Relaxed structures from a DFT study of a regular Si-Si bond near the interface of SiO2 on Si(001)

They can include metastable forms and reference structures, such as a clean host or a free molecule. Learned potentials proposed many of the starting structures, and made any amorphous part.

A reaction's end (H7O86Si166, charge +1), relaxed in r2SCAN:
259
Lattice="12.1738 0 0 0 12.1738 0 -0.3008 0.1299 29.8115" pbc="T T T"
O 5.981 6.073 0.112
Si 9.372 11.273 0.133
O 3.813 1.396 0.202
Si 2.479 8.956 0.411
Si 2.264 0.925 0.541
O 10.419 10.101 0.486
Si 4.482 5.546 0.65
Si 11.745 7.709 0.638
Si 5.286 1.931 0.695
Si 11.921 3.909 0.726
Si 7.443 6.592 0.747
Si 7.138 10.587 0.684
Si 9.579 3.282 0.9
O 9.906 0.335 1.003
Si 2.331 10.987 1.685
Si 3.52 7.339 1.828
Si 6.099 0.099 1.941
Si 10.923 9.451 1.936
Si 1.124 2.435 1.952
Si 12.101 5.876 1.965
Si 7.217 8.594 1.97
Si 4.826 3.735 2.081
Si 8.429 4.941 2.067
Si 9.678 1.402 2.235
Si 0.529 10.427 3.175
Si 4.169 11.56 3.162
Si 2.921 3.142 3.324
Si 1.762 6.646 3.259
Si 5.321 8.005 3.255
Si 7.815 0.688 3.437
Si 6.641 4.279 3.429
Si 10.266 5.561 3.398
Si 9.065 9.095 3.352
Si 11.597 1.788 3.461
Si 1.129 8.552 4.55
Si 3.548 1.224 4.575
Si 4.757 9.806 4.641
Si 10.887 3.681 4.704
Si 2.364 4.922 4.726
Si 5.998 6.179 4.657
Si 8.448 10.965 4.682
Si -0.04 12.114 4.735
Si 7.212 2.477 4.801
Si 9.663 7.342 4.777
Si 1.786 0.612 6.032
Si 5.336 1.835 6.032
Si 4.2 5.532 6.047
Si 11.532 7.975 6.033
Si 2.933 9.157 5.982
Si 6.6 10.37 6.023
Si 9.072 3.076 6.087
Si 0.527 4.31 6.059
Si 7.806 6.738 6.072
Si 10.268 11.561 6.058
Si 9.674 1.233 7.408
Si 1.147 2.458 7.38
Si 4.778 3.68 7.39
Si 8.432 4.904 7.424
Si -0.068 6.138 7.404
Si 3.57 7.357 7.389
Si 7.209 8.562 7.421
Si 10.883 9.759 7.43
Si 2.362 10.967 7.392
Si 5.989 12.197 7.39
Si 7.826 0.642 8.744
Si 11.498 1.861 8.755
Si 2.96 3.082 8.751
Si 6.601 4.275 8.767
Si 10.273 5.525 8.759
Si 1.757 6.729 8.76
Si 5.391 7.942 8.777
Si 9.046 9.148 8.783
Si 0.534 10.397 8.769
Si 4.175 11.575 8.759
Si -0.072 0.056 10.128
Si 3.564 1.248 10.102
Si 7.234 2.462 10.123
Si 10.899 3.696 10.117
Si 2.375 4.902 10.123
Si 5.988 6.096 10.142
Si 9.639 7.308 10.146
Si 1.125 8.552 10.104
Si 4.787 9.768 10.128
Si 8.437 11.001 10.111
Si 1.748 0.664 11.493
Si 5.393 1.849 11.456
Si 9.063 3.107 11.476
Si 0.569 4.281 11.483
Si 4.171 5.499 11.531
Si 7.816 6.682 11.518
Si 11.48 7.929 11.468
Si 2.95 9.141 11.455
Si 6.612 10.399 11.473
Si 10.26 11.63 11.467
Si 9.681 1.302 12.832
Si -0.033 6.106 12.821
Si 7.188 8.552 12.799
Si 10.831 9.77 12.779
Si 2.333 10.964 12.78
Si 5.996 12.226 12.838
Si 1.187 2.487 12.902
Si 4.808 3.641 12.86
Si 8.446 4.868 12.929
Si 3.532 7.351 12.867
Si 8.989 9.201 14.132
Si 0.499 10.329 14.101
Si 4.141 11.555 14.144
Si 7.829 0.751 14.17
Si 11.497 1.908 14.222
Si 10.356 5.516 14.197
Si 5.374 7.981 14.179
Si 3.051 3.016 14.297
Si 6.579 4.228 14.291
Si 1.736 6.701 14.263
Si 9.719 7.405 15.449
Si 8.369 11.07 15.447
Si -0.1 12.159 15.429
Si 5.978 6.165 15.504
Si 3.591 1.105 15.639
Si 10.927 3.718 15.649
Si 2.505 4.895 15.613
Si 1.048 8.55 15.572
Si 4.774 9.785 15.565
Si 7.154 2.395 15.759
Si 7.944 6.59 16.666
Si 10.279 11.447 16.733
Si 1.774 0.11 16.817
Si 2.828 9.36 16.832
Si 6.443 10.93 16.791
Si 8.895 3.555 16.898
Si 0.684 4.332 16.942
Si 11.247 8.471 16.9
Si 5.541 1.052 17.006
Si 4.305 5.575 17.029
O 8.296 5.065 17.151
O 10.731 9.967 17.271
O 2.322 10.829 17.338
O 0.408 5.791 17.616
H 4.793 4.353 17.737
H 10.033 0.162 17.901
O 7.844 7.622 17.928
O 1.262 0.774 18.214
O 1.041 3.363 18.211
O 3.061 8.432 18.179
O 6.89 10.163 18.189
O 9.246 3.1 18.436
O 11.34 7.853 18.411
Si 4.137 7.306 18.662
Si 7.024 8.677 18.825
Si 11.712 6.355 18.853
O 10.378 5.471 19.004
O 5.53 8.081 18.98
Si 1.589 2.102 19.056
Si 4.611 1.352 19.204
O 3.201 2.197 19.248
Si 9.677 4.149 19.603
O 4.331 12.025 19.806
O 3.706 6.724 20.143
O 5.624 2.137 20.201
O 0.417 6.352 20.192
O 7.824 8.811 20.223
O 8.399 4.633 20.44
O 0.798 1.986 20.466
O 10.764 3.421 20.517
H 2.125 11.014 20.575
O 6.062 5.719 20.793
Si 3.456 11.391 21.04
O 10.599 0.875 21.148
O 8.007 1.478 21.086
H 2.408 7.989 21.109
O 8.72 11.147 21.126
Si 11.546 2.201 21.193
Si 4.7 6.357 21.388
Si 6.553 2.03 21.517
Si 7.262 4.922 21.521
Si 8.113 9.706 21.534
Si 9.116 0.444 21.645
Si 0.547 6.952 21.678
O 4.195 10.089 21.663
O 1.737 8.035 21.798
O 6.724 3.519 22.133
O 11.338 7.675 22.091
O 3.346 0.338 22.209
O 5.071 7.697 22.209
O 3.999 5.243 22.325
O 6.714 9.839 22.329
O 9.177 9.038 22.535
O 5.866 1.069 22.641
O 0.775 5.676 22.649
Si 5.227 9.263 22.572
O 11.79 2.65 22.732
O 7.773 5.843 22.759
Si 4.338 1.126 23.204
O 3.898 2.676 23.167
O 9.975 4.573 23.198
Si 10.375 8.241 23.234
O 9.034 0.523 23.267
Si 3.875 4.223 23.572
Si 8.954 5.647 23.843
Si 11.009 3.515 23.852
O 9.726 7.037 24.114
Si 1.083 5.302 24.179
O 4.967 9.436 24.181
O 2.46 4.491 24.294
O 11.218 9.171 24.272
O 11.321 0.233 24.447
Si 9.873 0.934 24.571
O 4.242 0.445 24.681
O -0.092 4.332 24.748
O 5.046 4.506 24.67
O 10.104 2.521 24.75
O 1.167 6.666 25.033
O 1.697 11.937 25.002
O 4.765 7.049 25.115
O 8.383 5.103 25.25
Si 5.399 8.496 25.421
O 7.049 8.481 25.57
Si 0.216 12.146 25.617
Si 4.927 5.614 25.839
Si 3.096 12.262 25.767
O 9.112 0.422 25.888
Si 11.187 9.355 25.88
O 9.594 9.283 26.257
O 11.874 10.759 26.332
Si 1.158 7.365 26.482
O 2.301 8.514 26.507
Si 8.035 9.312 26.522
O 0.311 1.312 26.564
O 2.908 1.381 26.734
Si 7.733 5.112 26.712
O 6.269 5.785 26.721
O -0.266 8.13 26.658
O 3.361 10.998 26.741
O 3.681 5.234 26.77
O 7.451 10.786 26.755
O 4.857 8.961 26.884
O 7.47 3.617 27.229
Si 8.29 12.131 27.166
Si 3.353 9.476 27.267
Si 1.556 1.917 27.458
O 1.751 3.537 27.618
O 1.404 6.202 27.6
O 7.281 1.077 27.711
O 8.711 6.002 27.683
Si 2.483 4.989 27.817
O 7.972 8.546 28.084
Si 7.289 2.538 28.41
O 9.285 11.708 28.362
H 7.233 8.893 28.626
O 1.265 1.2 28.884
Si 8.739 7.094 28.875
O 3.055 9.375 28.855
H -0.165 4.271 29.123
O 5.894 2.61 29.239
H 6.113 10.433 29.209
O 3.172 5.137 29.278
O 10.242 7.507 29.299
O 8.568 2.783 29.357
O 0.678 8.474 29.801

A reaction's end (H7O86Si166, charge +1), relaxed in r2SCAN:
259
Lattice="12.1738 0 0 0 12.1738 0 -0.3008 0.1299 29.8115" pbc="T T T"
O 1.023 8.337 0.014
O 6.021 6.066 0.112
Si 9.347 11.238 0.103
O 3.821 1.396 0.204
Si 2.534 8.972 0.424
O 10.378 10.034 0.44
Si 2.274 0.927 0.537
Si 4.518 5.548 0.639
Si 7.103 10.572 0.626
Si 5.296 1.926 0.7
Si 11.917 3.88 0.711
Si 7.483 6.606 0.742
Si 11.836 7.71 0.716
Si 9.572 3.252 0.884
O 9.912 0.252 1.033
Si 2.346 10.995 1.689
Si 3.552 7.336 1.827
Si 6.118 0.086 1.928
Si 7.211 8.605 1.943
Si 10.894 9.458 1.915
Si 1.13 2.428 1.952
Si 12.105 5.829 1.977
Si 4.835 3.736 2.077
Si 8.436 4.927 2.051
Si 9.68 1.369 2.218
Si 1.777 6.647 3.248
Si 0.526 10.423 3.154
Si 4.187 11.568 3.16
Si 2.929 3.144 3.318
Si 5.342 8.006 3.258
Si 9.048 9.092 3.342
Si 7.815 0.687 3.434
Si 11.592 1.782 3.449
Si 6.65 4.278 3.424
Si 10.256 5.549 3.399
Si 1.128 8.552 4.537
Si 3.555 1.226 4.571
Si 4.764 9.807 4.637
Si 10.89 3.672 4.702
Si 2.368 4.92 4.721
Si 6.008 6.176 4.654
Si 8.453 10.966 4.677
Si -0.04 12.11 4.724
Si 7.218 2.476 4.797
Si 9.664 7.342 4.768
Si 1.789 0.608 6.022
Si 5.342 1.835 6.029
Si 4.207 5.532 6.042
Si 11.534 7.972 6.025
Si 2.937 9.157 5.973
Si 6.606 10.368 6.02
Si 9.075 3.072 6.087
Si 0.531 4.307 6.054
Si 7.812 6.736 6.07
Si 10.273 11.557 6.054
Si 9.68 1.229 7.406
Si 1.151 2.454 7.374
Si 4.782 3.679 7.386
Si 8.439 4.903 7.422
Si -0.065 6.136 7.399
Si 3.573 7.356 7.382
Si 7.215 8.561 7.418
Si 10.889 9.756 7.425
Si 2.365 10.965 7.386
Si 5.995 12.195 7.387
Si 7.831 0.64 8.742
Si 2.964 3.078 8.746
Si 11.503 1.858 8.752
Si 6.606 4.275 8.764
Si 10.279 5.523 8.758
Si 1.761 6.727 8.755
Si 5.395 7.941 8.773
Si 9.052 9.146 8.78
Si 0.54 10.394 8.765
Si 4.18 11.572 8.754
Si -0.066 0.053 10.126
Si 3.569 1.246 10.098
Si 7.239 2.461 10.12
Si 10.905 3.694 10.115
Si 2.379 4.899 10.119
Si 5.992 6.096 10.139
Si 9.644 7.306 10.145
Si 1.131 8.549 10.102
Si 4.792 9.766 10.125
Si 8.443 10.999 10.109
Si 1.755 0.661 11.491
Si 5.398 1.846 11.454
Si 9.068 3.105 11.474
Si 0.574 4.279 11.481
Si 4.176 5.496 11.528
Si 7.82 6.681 11.516
Si 11.486 7.928 11.467
Si 2.956 9.137 11.453
Si 6.617 10.397 11.47
Si 10.266 11.627 11.465
Si 9.686 1.299 12.831
Si -0.027 6.104 12.821
Si 7.194 8.55 12.799
Si 10.837 9.768 12.779
Si 2.34 10.961 12.78
Si 6.002 12.224 12.837
Si 1.194 2.485 12.9
Si 4.814 3.639 12.858
Si 8.451 4.867 12.927
Si 3.539 7.348 12.866
Si 8.995 9.198 14.133
Si 0.506 10.326 14.1
Si 4.149 11.552 14.144
Si 7.835 0.747 14.171
Si 11.503 1.906 14.22
Si 10.36 5.515 14.196
Si 5.381 7.979 14.179
Si 3.057 3.013 14.297
Si 6.585 4.226 14.29
Si 1.742 6.698 14.263
Si -0.094 12.156 15.427
Si 5.985 6.164 15.505
Si 9.725 7.404 15.452
Si 8.375 11.067 15.45
Si 3.598 1.103 15.638
Si 10.931 3.716 15.645
Si 2.512 4.892 15.615
Si 1.057 8.548 15.572
Si 4.784 9.784 15.566
Si 7.159 2.392 15.759
Si 7.951 6.589 16.671
Si 10.287 11.444 16.734
Si 1.78 0.108 16.817
Si 2.837 9.358 16.832
Si 6.452 10.924 16.8
Si 8.901 3.552 16.898
Si 0.688 4.329 16.94
Si 11.256 8.468 16.902
Si 5.547 1.05 17.009
Si 4.313 5.576 17.031
O 8.302 5.061 17.15
O 10.74 9.964 17.271
O 2.329 10.827 17.336
O 0.413 5.789 17.613
H 4.803 4.354 17.738
H 10.042 0.16 17.9
O 7.852 7.615 17.937
O 1.264 0.769 18.214
O 1.034 3.358 18.209
O 3.074 8.432 18.179
O 6.901 10.155 18.197
O 9.254 3.098 18.436
O 11.352 7.85 18.413
Si 4.147 7.306 18.666
Si 7.037 8.671 18.839
Si 11.719 6.35 18.853
O 10.383 5.47 19.001
O 5.541 8.077 18.992
Si 1.584 2.099 19.056
Si 4.609 1.36 19.203
O 3.195 2.199 19.245
Si 9.678 4.15 19.603
O 4.335 12.032 19.804
O 3.704 6.72 20.142
O 5.617 2.154 20.198
O 0.424 6.338 20.192
O 7.844 8.803 20.235
O 8.396 4.638 20.43
O 0.79 1.983 20.465
O 10.762 3.426 20.525
H 2.133 11.007 20.564
O 6.057 5.717 20.794
Si 3.459 11.395 21.035
O 10.588 0.876 21.143
O 7.991 1.468 21.078
H 2.404 7.99 21.106
O 8.724 11.142 21.131
Si 11.539 2.198 21.194
Si 4.696 6.358 21.392
Si 6.546 2.038 21.514
Si 7.263 4.926 21.517
Si 9.106 0.443 21.644
Si 8.126 9.7 21.551
Si 0.54 6.956 21.673
O 4.206 10.101 21.663
O 1.731 8.037 21.793
O 6.731 3.523 22.132
O 11.323 7.678 22.062
O 3.333 0.349 22.197
O 5.066 7.702 22.201
O 3.994 5.247 22.332
O 6.722 9.829 22.332
O 5.845 1.091 22.639
O 9.195 9.055 22.568
Si 5.231 9.265 22.574
O 11.782 2.635 22.738
O 0.753 5.697 22.669
O 7.778 5.849 22.751
Si 4.316 1.141 23.197
O 3.854 2.686 23.176
O 9.963 4.554 23.198
Si 10.39 8.229 23.24
O 9.018 0.533 23.264
Si 3.853 4.234 23.583
Si 8.95 5.639 23.841
Si 10.996 3.498 23.857
O 9.743 7.019 24.112
Si 1.05 5.316 24.197
O 4.961 9.434 24.177
O 2.445 4.538 24.311
O 11.297 9.101 24.283
O 11.271 0.202 24.487
Si 9.831 0.927 24.59
O 4.229 0.451 24.671
O 5.023 4.491 24.687
O 10.096 2.51 24.763
O -0.108 4.319 24.752
O 1.678 11.976 24.975
O 1.074 6.672 25.076
O 4.794 7.04 25.102
O 8.371 5.098 25.246
Si 5.409 8.499 25.419
O 7.04 8.487 25.589
Si 0.207 12.147 25.623
Si 4.924 5.615 25.844
Si 3.077 12.277 25.751
O 9.032 0.441 25.888
Si 11.162 9.374 25.872
O 9.572 9.403 26.146
O -0.249 10.733 26.336
Si 1.101 7.368 26.522
O 2.203 8.546 26.532
O 0.301 1.312 26.574
Si 8.03 9.27 26.602
O 2.9 1.396 26.722
Si 7.722 5.056 26.708
O 6.261 5.737 26.741
O 3.313 11.008 26.725
O 3.649 5.287 26.763
O 11.808 8.115 26.757
O 7.425 10.752 26.808
O 4.792 8.948 26.853
O 7.454 3.545 27.18
Si 3.316 9.486 27.249
Si 8.251 12.097 27.176
Si 1.552 1.926 27.455
O 1.748 3.55 27.621
O 1.367 6.209 27.64
O 8.713 5.881 27.725
O 7.239 1.028 27.758
Si 2.477 5.003 27.825
O 8.114 8.47 28.02
H 10.892 7.681 28.234
Si 7.275 2.509 28.4
O 9.301 11.725 28.351
Si 8.656 7.139 28.751
O 3.053 9.391 28.845
O 1.271 1.209 28.884
H -0.161 4.269 29.116
O 10.402 7.49 29.087
O 5.891 2.627 29.245
H 6.015 10.471 29.197
O 8.564 2.774 29.334
O 3.188 5.151 29.275

A reaction's end (H7O86Si166, charge +1), relaxed in r2SCAN:
259
Lattice="12.1738 0 0 0 12.1738 0 -0.3008 0.1299 29.8115" pbc="T T T"
O 0.97 8.33 -0.002
O 5.957 6.066 0.098
Si 9.347 11.248 0.107
O 3.814 1.395 0.203
Si 2.469 8.956 0.411
Si 2.264 0.926 0.535
O 10.385 10.071 0.481
Si 7.099 10.576 0.625
Si 5.285 1.923 0.711
Si 11.912 3.91 0.74
Si 4.461 5.551 0.657
Si 7.412 6.602 0.728
Si 11.747 7.691 0.659
Si 9.567 3.284 0.904
O 9.871 0.314 0.986
Si 2.323 10.987 1.682
Si 3.513 7.346 1.836
Si 6.106 0.082 1.933
Si 7.195 8.607 1.945
Si 10.902 9.441 1.934
Si 1.119 2.43 1.95
Si 12.102 5.869 1.99
Si 4.815 3.736 2.081
Si 8.413 4.954 2.051
Si 9.659 1.385 2.215
Si 0.515 10.424 3.166
Si 4.167 11.562 3.155
Si 2.914 3.141 3.326
Si 1.762 6.645 3.271
Si 5.319 8.009 3.255
Si 9.04 9.091 3.344
Si 7.804 0.686 3.436
Si 11.578 1.782 3.446
Si 6.634 4.283 3.424
Si 10.247 5.561 3.397
Si 1.118 8.554 4.55
Si 3.541 1.221 4.572
Si 4.748 9.808 4.639
Si 10.872 3.676 4.697
Si 2.359 4.918 4.732
Si 5.99 6.18 4.655
Si 8.439 10.963 4.679
Si 12.121 12.113 4.728
Si 7.205 2.478 4.795
Si 9.647 7.344 4.775
Si 1.775 0.61 6.026
Si 5.329 1.835 6.028
Si 4.196 5.53 6.049
Si 11.519 7.974 6.03
Si 2.925 9.157 5.981
Si 6.592 10.37 6.021
Si 9.062 3.073 6.086
Si 0.515 4.306 6.054
Si 7.796 6.736 6.073
Si 10.259 11.558 6.054
Si 9.666 1.229 7.406
Si 1.138 2.455 7.377
Si 4.773 3.677 7.39
Si 8.425 4.902 7.423
Si 12.096 6.136 7.399
Si 3.562 7.356 7.388
Si 7.201 8.562 7.42
Si 10.875 9.758 7.428
Si 2.353 10.967 7.389
Si 5.982 12.196 7.388
Si 7.819 0.639 8.743
Si 2.952 3.079 8.748
Si 11.49 1.857 8.753
Si 6.596 4.272 8.768
Si 10.266 5.523 8.758
Si 1.749 6.726 8.757
Si 5.383 7.94 8.777
Si 9.039 9.146 8.782
Si 0.527 10.394 8.767
Si 4.168 11.573 8.756
Si -0.078 0.053 10.127
Si 3.558 1.246 10.101
Si 7.229 2.459 10.124
Si 10.893 3.693 10.116
Si 2.369 4.899 10.121
Si 5.983 6.094 10.141
Si 9.633 7.306 10.145
Si 1.119 8.548 10.103
Si 4.781 9.767 10.127
Si 8.431 10.998 10.111
Si 1.743 0.661 11.492
Si 5.388 1.845 11.456
Si 9.059 3.103 11.476
Si 0.564 4.277 11.482
Si 4.166 5.495 11.53
Si 7.811 6.679 11.518
Si 11.475 7.926 11.468
Si 2.945 9.137 11.454
Si 6.607 10.396 11.472
Si 10.255 11.625 11.466
Si 9.677 1.298 12.832
Si -0.036 6.102 12.821
Si 7.184 8.549 12.8
Si 10.828 9.766 12.78
Si 2.329 10.96 12.78
Si 5.993 12.223 12.839
Si 1.183 2.484 12.901
Si 4.806 3.638 12.859
Si 8.442 4.866 12.928
Si 3.529 7.347 12.866
Si 8.987 9.197 14.133
Si 0.497 10.324 14.102
Si 4.139 11.55 14.143
Si 7.827 0.748 14.172
Si 11.494 1.902 14.222
Si 10.352 5.513 14.198
Si 5.371 7.977 14.18
Si 3.049 3.01 14.295
Si 6.577 4.225 14.291
Si 1.734 6.696 14.263
Si 8.367 11.066 15.449
Si -0.102 12.153 15.43
Si 5.977 6.163 15.506
Si 9.718 7.402 15.452
Si 3.591 1.101 15.637
Si 10.923 3.713 15.646
Si 2.506 4.889 15.611
Si 1.048 8.546 15.574
Si 4.772 9.781 15.566
Si 7.154 2.394 15.76
Si 7.944 6.588 16.671
Si 10.278 11.441 16.735
Si 1.776 0.103 16.816
Si 2.828 9.353 16.837
Si 6.44 10.927 16.792
Si 8.895 3.554 16.903
Si 0.682 4.326 16.934
Si 11.248 8.467 16.903
Si 5.541 1.05 17.005
Si 4.305 5.571 17.031
O 8.298 5.064 17.159
O 10.729 9.961 17.275
O 2.321 10.823 17.341
O 0.405 5.789 17.6
H 4.795 4.349 17.739
H 10.032 0.156 17.903
O 7.843 7.621 17.932
O 1.268 0.773 18.212
O 1.034 3.363 18.21
O 3.063 8.425 18.185
O 6.884 10.161 18.192
O 9.25 3.1 18.442
O 11.348 7.849 18.415
Si 4.139 7.299 18.668
Si 11.724 6.349 18.847
Si 7.023 8.677 18.829
O 10.39 5.467 19.011
O 5.532 8.075 18.988
Si 1.591 2.103 19.05
Si 4.611 1.36 19.201
O 3.202 2.207 19.242
Si 9.686 4.146 19.608
O 4.329 12.036 19.807
O 5.622 2.147 20.202
O 0.445 6.334 20.176
O 3.714 6.712 20.151
O 7.826 8.816 20.225
O 0.803 1.98 20.463
O 10.769 3.416 20.526
O 8.413 4.639 20.45
H 2.131 11.022 20.593
O 6.076 5.727 20.807
Si 3.463 11.405 21.048
O 8.007 1.472 21.071
H 2.415 7.997 21.103
O 8.729 11.144 21.149
O 10.603 0.871 21.154
Si 11.554 2.192 21.192
Si 4.71 6.363 21.4
Si 6.558 2.029 21.512
Si 7.271 4.919 21.525
Si 8.124 9.699 21.543
Si 9.117 0.448 21.651
Si 0.566 6.933 21.663
O 4.215 10.11 21.668
O 1.74 8.032 21.789
O 6.735 3.515 22.135
O 11.342 7.629 22.071
O 3.354 0.362 22.21
O 5.07 7.708 22.212
O 6.731 9.828 22.345
O 4.029 5.248 22.353
O 9.2 9.016 22.523
O 5.875 1.072 22.64
O 0.813 5.659 22.636
Si 5.235 9.272 22.582
O 11.81 2.636 22.733
O 7.782 5.828 22.778
Si 4.351 1.133 23.213
O 3.922 2.687 23.207
O 10.004 4.567 23.181
Si 10.407 8.234 23.22
O 9.023 0.559 23.27
Si 3.9 4.235 23.604
Si 11.033 3.507 23.847
Si 8.993 5.646 23.821
O 9.757 7.03 24.116
Si 1.101 5.311 24.176
O 11.287 9.154 24.23
O 4.958 9.447 24.183
O 2.486 4.516 24.327
O 11.291 0.232 24.466
Si 9.851 0.948 24.589
O 4.256 0.442 24.686
O -0.077 4.337 24.743
O 5.067 4.523 24.713
O 10.117 2.536 24.759
O 1.151 6.683 25.017
O 1.698 11.989 24.966
O 4.793 7.068 25.144
O 8.459 5.086 25.259
Si 5.417 8.533 25.436
O 7.05 8.501 25.571
Si 0.222 12.158 25.606
Si 11.184 9.379 25.836
Si 3.09 12.28 25.757
O 9.059 0.472 25.897
Si 4.935 5.644 25.869
O 9.589 9.404 26.115
O -0.246 10.75 26.307
Si 1.131 7.385 26.467
O 2.264 8.536 26.503
O 0.313 1.323 26.559
Si 7.696 5.002 26.645
O 11.861 8.123 26.634
Si 8.057 9.275 26.578
O 2.912 1.407 26.719
O 6.315 5.785 26.741
O 3.309 11.02 26.743
O 3.707 5.267 26.818
O 7.451 10.758 26.789
O 4.824 8.992 26.875
O 7.441 3.529 27.172
Si 8.282 12.094 27.175
Si 3.327 9.493 27.261
Si 1.559 1.93 27.449
H 9.736 5.63 27.546
O 1.746 3.555 27.605
O 1.379 6.206 27.574
O 8.806 5.855 27.719
O 7.275 1.025 27.775
Si 2.47 5.007 27.823
O 8.111 8.442 27.979
O 9.321 11.701 28.348
Si 7.281 2.498 28.424
O 3.027 9.379 28.848
O 1.271 1.216 28.876
Si 8.697 7.27 28.903
H -0.188 4.288 29.132
H 6.015 10.477 29.192
O 5.896 2.617 29.254
O 8.576 2.846 29.316
O 3.125 5.155 29.297
O 10.257 7.429 29.314
